Relaxed point defects in CuPd2Al3 (P-3m1)

Each is one defect in a periodic cell, named by the atoms that it adds and removes. Nearby atoms may have rearranged, and its site needn't be the most stable one. Unless it was free, the lattice is the bulk crystal's, which may come from another functional.

One Cu vacancy (Al36Cu11Pd24), relaxed in r2SCAN:
71
Lattice="8.5417 0 -5.2397 -4.2708 7.3973 -5.2397 4.2708 7.3973 5.2397" pbc="T T T"
Al 4.271 7.397 -7.952
Pd 4.263 4.953 -6.994
Pd 2.158 8.626 -6.994
Pd 6.391 8.613 -6.994
Al 2.125 6.168 -6.083
Al 6.409 6.154 -6.083
Al 4.279 9.87 -6.083
Cu 4.271 7.397 -5.275
Cu 2.135 3.699 -5.24
Cu 6.425 3.677 -5.233
Cu -0.028 7.392 -5.233
Cu 6.416 11.123 -5.233
Al 6.464 1.202 -4.412
Al 0.004 4.917 -4.391
Al 4.28 4.929 -4.401
Al 8.553 4.943 -4.391
Al -2.191 8.596 -4.412
Al 2.128 8.624 -4.401
Al 6.404 8.64 -4.401
Al 4.256 12.333 -4.391
Al 8.54 12.394 -4.412
Pd 4.281 2.453 -3.501
Pd 8.545 2.479 -3.497
Pd -2.125 6.154 -3.497
Pd 2.142 6.159 -3.497
Pd 6.407 6.173 -3.497
Pd -0.016 9.86 -3.501
Pd 4.263 9.86 -3.497
Pd 8.547 9.878 -3.501
Pd 6.393 13.558 -3.497
Al 4.271 0 -2.62
Al -2.135 3.699 -2.62
Al 2.143 3.699 -2.623
Al 6.409 3.705 -2.616
Al 0.004 7.391 -2.616
Al 4.271 7.397 -2.62
Al 8.537 7.403 -2.623
Al 2.132 11.089 -2.623
Al 6.399 11.095 -2.616
Pd 2.149 1.237 -1.743
Pd -0.005 4.916 -1.739
Pd 4.279 4.935 -1.743
Pd 8.558 4.934 -1.739
Pd 2.134 8.622 -1.743
Pd 6.4 8.635 -1.743
Pd 10.667 8.64 -1.743
Pd -0.004 12.315 -1.743
Pd 4.26 12.341 -1.739
Al 0.002 2.401 -0.828
Al 4.286 2.462 -0.849
Al 2.137 6.155 -0.839
Al 6.413 6.171 -0.839
Al 10.732 6.199 -0.828
Al -0.011 9.852 -0.849
Al 4.262 9.866 -0.839
Al 8.538 9.878 -0.849
Al 2.078 13.592 -0.828
Cu 2.126 3.672 -0.006
Cu 6.406 3.699 0
Cu 0 7.397 0
Cu 4.271 7.397 0.035
Cu 8.57 7.403 -0.006
Cu 2.117 11.117 -0.006
Al 4.263 4.924 0.844
Al 2.133 8.641 0.844
Al 6.417 8.627 0.844
Pd 2.151 6.182 1.755
Pd 6.383 6.169 1.755
Pd 4.279 9.841 1.755
Al 2.135 3.699 2.62
Al 4.271 7.397 2.712
